Relaxed structures from a DFT study of C on Ge's site in Ge (Fd-3m)

They can include metastable forms and reference structures, such as a clean host or a free molecule. Learned potentials proposed many of the starting structures, and made any amorphous part.

A periodic cell (CGe255), relaxed in HSE06:
256
Lattice="-11.372 11.372 11.372 11.372 -11.372 11.372 11.372 11.372 -11.372" pbc="T T T"
Ge 8.537 8.542 -8.537
Ge 9.957 10.004 -7.161
Ge 7.161 12.801 -7.161
Ge 7.113 7.117 -7.113
Ge 12.796 7.109 -7.107
Ge 8.528 5.691 -5.69
Ge 14.219 5.686 -5.682
Ge 5.689 8.532 -5.689
Ge 11.373 8.562 -5.718
Ge 8.537 11.38 -5.699
Ge 5.718 14.216 -5.718
Ge 7.106 4.267 -4.264
Ge 12.794 4.265 -4.264
Ge 4.267 7.11 -4.267
Ge 9.952 7.128 -4.285
Ge 7.113 9.956 -4.274
Ge 4.284 12.795 -4.285
Ge 11.371 5.697 -2.854
Ge 2.854 14.214 -2.854
Ge 8.527 2.844 -2.842
Ge 14.216 2.842 -2.842
Ge 2.766 2.856 -2.766
Ge 5.686 5.688 -2.844
Ge 2.844 8.529 -2.844
Ge 8.528 8.533 -2.847
Ge 5.69 11.372 -2.847
Ge 7.103 1.425 -1.418
Ge 4.26 4.269 -1.425
Ge 9.951 4.269 -1.426
Ge 15.64 4.261 -1.418
Ge 1.425 7.103 -1.425
Ge 7.106 7.107 -1.424
Ge 12.794 7.107 -1.422
Ge 4.264 9.949 -1.424
Ge 9.95 9.95 -1.422
Ge 1.426 12.794 -1.426
Ge 7.107 12.793 -1.422
Ge 4.264 15.637 -1.422
Ge 1.418 18.483 -1.418
Ge 1.212 1.63 -1.212
Ge 8.527 0 0.001
Ge 14.216 0 0
Ge 2.766 0.077 0.013
Ge 19.977 0.077 -0.012
C -0.001 2.843 0.001
Ge 5.676 2.843 0
Ge 11.372 2.843 0
Ge 17.067 2.843 0
Ge 2.766 5.609 -0.012
Ge 8.527 5.685 0
Ge 14.216 5.685 0.001
Ge -0.001 8.519 0
Ge 5.653 8.496 -0.001
Ge 11.372 8.529 0
Ge 2.842 11.371 0
Ge 8.517 11.36 0.001
Ge 0 14.215 0
Ge 5.686 14.215 0
Ge 2.842 17.059 0.001
Ge -0.001 19.91 0
Ge -1.214 1.63 1.213
Ge 1.212 4.056 1.214
Ge 1.425 -1.417 1.426
Ge 7.106 -1.422 1.425
Ge 12.794 -1.422 1.422
Ge 18.533 -1.368 1.414
Ge 4.26 1.417 1.426
Ge 9.951 1.416 1.427
Ge 15.64 1.425 1.418
Ge 7.103 4.261 1.418
Ge 12.792 4.269 1.427
Ge -1.426 7.103 1.426
Ge 4.21 7.053 1.414
Ge 9.949 7.107 1.422
Ge 1.418 9.947 1.418
Ge 7.087 9.93 1.42
Ge -1.427 12.794 1.427
Ge 4.264 12.792 1.422
Ge 9.945 12.788 1.421
Ge 1.426 15.635 1.427
Ge -1.419 18.483 1.418
Ge 2.844 -2.843 2.845
Ge 8.528 -2.847 2.848
Ge 14.219 -2.839 2.843
Ge 5.686 -0.002 2.845
Ge 17.071 0.008 2.835
Ge 0.012 0.077 2.767
Ge 2.766 2.83 2.767
Ge 8.528 2.842 2.843
Ge 14.216 2.844 2.843
Ge -2.767 2.856 2.767
Ge -0.013 5.609 2.767
Ge 5.672 5.678 2.835
Ge -2.845 8.529 2.845
Ge 2.834 8.516 2.835
Ge 8.524 8.525 2.844
Ge -0.001 11.371 2.843
Ge 5.682 11.367 2.843
Ge 0 17.059 2.843
Ge 11.371 -0.012 2.855
Ge 11.372 5.697 2.855
Ge -2.855 14.214 2.855
Ge 2.854 14.215 2.855
Ge 4.21 4.257 4.211
Ge 1.413 7.053 4.211
Ge 7.113 -4.27 4.275
Ge 12.796 -4.265 4.266
Ge 4.267 -1.424 4.268
Ge 9.952 -1.442 4.285
Ge 15.646 -1.416 4.259
Ge 1.425 1.417 4.261
Ge 7.106 1.419 4.265
Ge 12.794 1.421 4.265
Ge -1.426 4.269 4.261
Ge 9.949 4.265 4.265
Ge 15.637 4.267 4.265
Ge -4.268 7.11 4.268
Ge 7.097 7.102 4.259
Ge 12.791 7.128 4.285
Ge -1.425 9.949 4.265
Ge 4.258 9.94 4.259
Ge 9.947 9.95 4.266
Ge -4.285 12.795 4.285
Ge 1.422 12.792 4.265
Ge 7.107 12.791 4.266
Ge -1.423 15.637 4.265
Ge 4.284 15.635 4.285
Ge 8.537 -5.694 5.699
Ge 14.216 -5.684 5.686
Ge 11.373 -2.876 5.719
Ge 5.689 -2.846 5.69
Ge 2.844 -0.002 5.687
Ge 8.528 -0.005 5.69
Ge 14.219 0 5.682
Ge -0.001 2.843 5.677
Ge 5.653 2.842 5.654
Ge 11.372 2.843 5.686
Ge -2.845 5.688 5.687
Ge 2.834 5.678 5.673
Ge 8.524 5.686 5.682
Ge 14.215 5.691 5.69
Ge -5.69 8.532 5.69
Ge -0.002 8.496 5.654
Ge 5.682 8.526 5.683
Ge 11.37 8.562 5.719
Ge -2.848 11.372 5.69
Ge 2.843 11.367 5.682
Ge 8.527 11.37 5.686
Ge -5.719 14.216 5.719
Ge 0 14.215 5.686
Ge 5.718 14.214 5.719
Ge 12.797 -7.104 7.112
Ge 4.274 -4.27 7.114
Ge 1.424 -1.422 7.106
Ge 7.113 -1.432 7.114
Ge 12.796 -1.423 7.108
Ge -1.419 1.425 7.104
Ge 4.264 1.419 7.106
Ge 9.95 1.42 7.108
Ge -4.265 4.267 7.107
Ge 1.418 4.261 7.104
Ge 7.087 4.263 7.087
Ge 12.794 4.265 7.108
Ge -7.114 7.117 7.114
Ge -1.425 7.107 7.107
Ge 4.258 7.102 7.098
Ge 9.947 7.109 7.108
Ge 1.419 9.93 7.087
Ge 7.104 9.948 7.105
Ge -4.275 9.956 7.114
Ge -1.423 12.793 7.108
Ge 4.265 12.791 7.108
Ge 9.946 12.789 7.112
Ge 7.161 -7.115 7.162
Ge 9.957 -4.319 7.162
Ge -7.162 12.801 7.162
Ge 5.699 -5.694 8.538
Ge 8.537 -2.856 8.538
Ge 2.847 -2.847 8.529
Ge 0 0 8.528
Ge 5.69 -0.005 8.529
Ge 11.372 -0.001 8.53
Ge -2.843 2.844 8.528
Ge 2.842 2.842 8.528
Ge 8.517 2.844 8.518
Ge -5.69 5.691 8.529
Ge -0.001 5.685 8.528
Ge 5.682 5.686 8.525
Ge 11.371 5.687 8.53
Ge -8.538 8.542 8.538
Ge -2.848 8.533 8.529
Ge 2.843 8.525 8.525
Ge 8.527 8.529 8.528
Ge -5.7 11.38 8.538
Ge 0 11.36 8.518
Ge 5.685 11.37 8.528
Ge 8.605 -8.542 8.606
Ge 11.384 -5.763 8.606
Ge 4.264 4.265 9.95
Ge 9.945 4.263 9.946
Ge 1.422 7.107 9.95
Ge 7.107 7.109 9.948
Ge 4.265 9.95 9.948
Ge 9.946 9.955 9.947
Ge 1.42 12.788 9.946
Ge 7.111 12.789 9.947
Ge 7.161 -4.319 9.958
Ge 4.284 -1.442 9.953
Ge 9.953 -1.425 9.954
Ge 1.426 1.416 9.952
Ge 7.107 1.42 9.95
Ge -1.427 4.269 9.952
Ge -4.285 7.128 9.953
Ge -7.162 10.005 9.958
Ge -1.423 9.95 9.95
Ge 10.158 -7.316 10.159
Ge 8.605 -5.763 11.385
Ge 5.718 -2.876 11.374
Ge 2.854 -0.012 11.372
Ge 8.529 -0.001 11.373
Ge 0 2.843 11.372
Ge 5.686 2.843 11.372
Ge -2.855 5.697 11.372
Ge 2.854 5.697 11.373
Ge 8.529 5.687 11.372
Ge 0 8.529 11.372
Ge -5.719 8.562 11.374
Ge 5.718 8.562 11.371
Ge 7.111 -7.104 12.798
Ge 4.265 -4.265 12.796
Ge 1.422 -1.422 12.795
Ge 7.107 -1.423 12.796
Ge 4.264 1.421 12.795
Ge -4.265 4.265 12.795
Ge 1.426 4.269 12.793
Ge 7.107 4.265 12.794
Ge -7.108 7.109 12.797
Ge -1.422 7.107 12.795
Ge 4.285 7.128 12.792
Ge 5.685 -5.684 14.217
Ge 2.843 -2.839 14.22
Ge -0.001 0 14.216
Ge 5.682 0 14.22
Ge -2.843 2.842 14.216
Ge 2.842 2.844 14.217
Ge -5.682 5.686 14.22
Ge 0 5.685 14.216
Ge 5.69 5.691 14.216
Ge 4.258 -1.416 15.647
Ge 1.418 1.425 15.641
Ge -1.419 4.261 15.641
Ge 4.264 4.267 15.638
Ge 2.834 0.008 17.072
Ge -0.001 2.843 17.068
Ge 1.414 -1.367 18.534
Ge -0.013 0.077 19.978

A periodic cell (CGe255), relaxed in r2SCAN:
256
Lattice="-11.352 11.352 11.352 11.352 -11.352 11.352 11.352 11.352 -11.352" pbc="T T T"
Ge 8.521 8.527 -8.522
Ge 7.1 7.105 -7.1
Ge 12.773 7.096 -7.095
Ge 9.939 9.985 -7.147
Ge 7.147 12.778 -7.147
Ge 8.513 5.681 -5.68
Ge 14.194 5.676 -5.672
Ge 5.679 8.517 -5.679
Ge 11.353 8.546 -5.707
Ge 8.521 11.36 -5.688
Ge 5.707 14.192 -5.707
Ge 7.093 4.26 -4.257
Ge 12.771 4.257 -4.257
Ge 4.259 7.098 -4.259
Ge 9.934 7.115 -4.277
Ge 7.1 9.938 -4.266
Ge 4.276 12.772 -4.277
Ge 8.512 2.839 -2.837
Ge 14.19 2.837 -2.837
Ge 2.763 2.851 -2.763
Ge 5.676 5.678 -2.84
Ge 11.351 5.687 -2.849
Ge 2.839 8.515 -2.84
Ge 8.513 8.518 -2.842
Ge 5.679 11.352 -2.842
Ge 2.849 14.189 -2.849
Ge 7.091 1.423 -1.415
Ge 4.252 4.261 -1.423
Ge 9.933 4.262 -1.424
Ge 15.612 4.254 -1.415
Ge 1.423 7.091 -1.423
Ge 7.093 7.095 -1.421
Ge 12.771 7.095 -1.419
Ge 4.256 9.932 -1.421
Ge 9.932 9.933 -1.42
Ge 1.424 12.772 -1.424
Ge 7.094 12.771 -1.42
Ge 4.256 15.61 -1.419
Ge 1.415 18.451 -1.415
Ge 1.215 1.622 -1.215
Ge 8.512 0.001 0.001
Ge 14.19 0.001 -0.001
Ge 2.763 0.074 0.013
Ge 19.939 0.074 -0.013
C -0.001 2.838 0
Ge 5.666 2.838 0
Ge 11.351 2.838 0
Ge 17.037 2.838 0
Ge 2.763 5.602 -0.013
Ge 8.512 5.675 -0.001
Ge 14.19 5.675 0.001
Ge -0.001 8.505 0
Ge 5.644 8.482 -0.001
Ge 11.351 8.514 0
Ge 8.502 11.341 0.001
Ge 2.837 11.351 -0.001
Ge -0.001 14.19 0
Ge 5.675 14.19 0
Ge 2.837 17.029 0.001
Ge -0.001 19.875 0
Ge -1.217 1.622 1.216
Ge 1.215 4.054 1.216
Ge 1.423 -1.415 1.424
Ge 7.093 -1.419 1.422
Ge 12.771 -1.419 1.42
Ge 18.499 -1.366 1.412
Ge 4.252 1.415 1.424
Ge 9.933 1.414 1.424
Ge 15.612 1.422 1.416
Ge 7.091 4.254 1.416
Ge 12.77 4.262 1.424
Ge 4.204 7.043 1.413
Ge -1.424 7.091 1.424
Ge 9.931 7.095 1.42
Ge 1.415 9.929 1.416
Ge 7.074 9.913 1.418
Ge -1.425 12.772 1.424
Ge 4.256 12.77 1.42
Ge 9.927 12.766 1.419
Ge 1.424 15.608 1.424
Ge -1.416 18.451 1.416
Ge 2.839 -2.839 2.84
Ge 8.513 -2.842 2.843
Ge 14.194 -2.834 2.838
Ge 5.676 -0.002 2.84
Ge 11.351 -0.011 2.849
Ge 17.04 0.008 2.83
Ge 0.012 0.074 2.764
Ge 2.763 2.825 2.764
Ge 8.512 2.837 2.838
Ge 14.19 2.839 2.838
Ge -2.765 2.851 2.764
Ge -0.014 5.602 2.764
Ge 5.663 5.668 2.83
Ge 11.352 5.687 2.85
Ge -2.841 8.515 2.84
Ge 2.829 8.501 2.83
Ge 8.509 8.51 2.838
Ge 5.671 11.347 2.838
Ge -0.002 11.351 2.838
Ge -2.85 14.189 2.849
Ge 2.849 14.19 2.849
Ge 0 17.029 2.838
Ge 4.204 4.25 4.205
Ge 1.412 7.043 4.205
Ge 7.1 -4.262 4.267
Ge 12.773 -4.257 4.258
Ge 4.259 -1.422 4.26
Ge 9.934 -1.439 4.277
Ge 15.618 -1.414 4.252
Ge 1.423 1.415 4.253
Ge 7.093 1.416 4.257
Ge 12.771 1.419 4.257
Ge -1.424 4.261 4.253
Ge 9.931 4.257 4.257
Ge 15.609 4.26 4.257
Ge -4.26 7.098 4.26
Ge 7.085 7.089 4.252
Ge 12.769 7.115 4.277
Ge -1.422 9.932 4.257
Ge 4.251 9.923 4.252
Ge 9.93 9.933 4.258
Ge -4.278 12.773 4.277
Ge 1.419 12.77 4.257
Ge 7.094 12.768 4.258
Ge -1.42 15.61 4.257
Ge 4.276 15.607 4.277
Ge 5.644 2.836 5.644
Ge -0.002 8.482 5.644
Ge 8.521 -5.684 5.689
Ge 14.191 -5.674 5.676
Ge 11.353 -2.87 5.708
Ge 5.678 -2.841 5.679
Ge 2.839 -0.002 5.677
Ge 8.513 -0.005 5.68
Ge 14.194 0 5.672
Ge -0.001 2.838 5.667
Ge 11.351 2.838 5.676
Ge -2.841 5.678 5.677
Ge 2.829 5.668 5.664
Ge 8.509 5.676 5.672
Ge 14.189 5.681 5.68
Ge -5.68 8.517 5.68
Ge 5.672 8.511 5.673
Ge 11.35 8.546 5.708
Ge 2.837 11.347 5.672
Ge -2.843 11.352 5.68
Ge 8.512 11.35 5.676
Ge -5.708 14.192 5.708
Ge -0.001 14.19 5.676
Ge 5.707 14.188 5.708
Ge 7.147 -7.102 7.148
Ge 12.775 -7.09 7.099
Ge 4.266 -4.262 7.101
Ge 9.939 -4.309 7.148
Ge 1.421 -1.419 7.094
Ge 7.1 -1.428 7.101
Ge 12.773 -1.42 7.095
Ge -1.416 1.422 7.092
Ge 4.256 1.416 7.094
Ge 9.932 1.418 7.095
Ge -4.258 4.26 7.094
Ge 1.415 4.254 7.092
Ge 7.074 4.256 7.075
Ge 12.771 4.258 7.095
Ge -7.101 7.105 7.101
Ge -1.422 7.095 7.094
Ge 4.251 7.089 7.086
Ge 9.93 7.096 7.095
Ge -4.267 9.939 7.101
Ge 1.417 9.913 7.075
Ge 7.092 9.93 7.092
Ge -7.148 12.778 7.148
Ge -1.421 12.771 7.095
Ge 4.257 12.768 7.095
Ge 9.928 12.767 7.099
Ge 5.688 -5.684 8.522
Ge 8.521 -2.85 8.522
Ge 2.842 -2.842 8.514
Ge 0 0.001 8.513
Ge 5.679 -0.005 8.514
Ge 11.352 -0.001 8.515
Ge -2.838 2.839 8.513
Ge 2.837 2.837 8.513
Ge 8.502 2.839 8.503
Ge -5.681 5.681 8.514
Ge -0.001 5.675 8.513
Ge 5.671 5.676 8.509
Ge 11.351 5.677 8.515
Ge -8.523 8.527 8.522
Ge -2.843 8.518 8.514
Ge 2.837 8.51 8.51
Ge 8.511 8.513 8.512
Ge 0 11.341 8.503
Ge -5.689 11.36 8.522
Ge 5.675 11.35 8.512
Ge 8.587 -8.527 8.588
Ge 11.364 -5.75 8.588
Ge 7.147 -4.309 9.94
Ge 4.276 -1.439 9.935
Ge 9.936 -1.423 9.937
Ge 1.424 1.414 9.934
Ge 7.094 1.418 9.933
Ge -1.425 4.262 9.934
Ge 4.256 4.257 9.932
Ge 9.927 4.256 9.928
Ge -4.278 7.115 9.935
Ge 1.419 7.095 9.932
Ge 7.094 7.096 9.931
Ge -1.421 9.933 9.933
Ge 4.258 9.933 9.931
Ge 9.928 9.937 9.929
Ge -7.148 9.986 9.94
Ge 1.418 12.766 9.928
Ge 7.098 12.767 9.929
Ge 10.135 -7.298 10.136
Ge 8.587 -5.75 11.365
Ge 5.707 -2.87 11.354
Ge 2.849 -0.011 11.352
Ge 8.514 -0.001 11.353
Ge -0.001 2.838 11.352
Ge 5.675 2.838 11.352
Ge -2.85 5.687 11.352
Ge 2.849 5.687 11.353
Ge 8.514 5.677 11.351
Ge -5.709 8.546 11.354
Ge -0.001 8.514 11.352
Ge 5.707 8.546 11.351
Ge 7.098 -7.09 12.776
Ge 4.257 -4.257 12.774
Ge 1.419 -1.419 12.772
Ge 7.094 -1.42 12.774
Ge 4.256 1.419 12.772
Ge -4.258 4.257 12.772
Ge 1.424 4.262 12.77
Ge 7.094 4.258 12.772
Ge -7.096 7.096 12.774
Ge -1.42 7.095 12.772
Ge 4.276 7.115 12.77
Ge 5.675 -5.674 14.192
Ge 2.837 -2.834 14.195
Ge -0.001 0.001 14.191
Ge 5.671 0 14.195
Ge -2.838 2.837 14.191
Ge 2.837 2.839 14.191
Ge -5.673 5.676 14.195
Ge 0 5.675 14.191
Ge 5.679 5.681 14.19
Ge 4.251 -1.413 15.619
Ge 1.415 1.422 15.613
Ge -1.416 4.254 15.613
Ge 4.256 4.26 15.61
Ge 2.829 0.008 17.041
Ge -0.001 2.838 17.038
Ge 1.411 -1.366 18.5
Ge -0.014 0.074 19.941
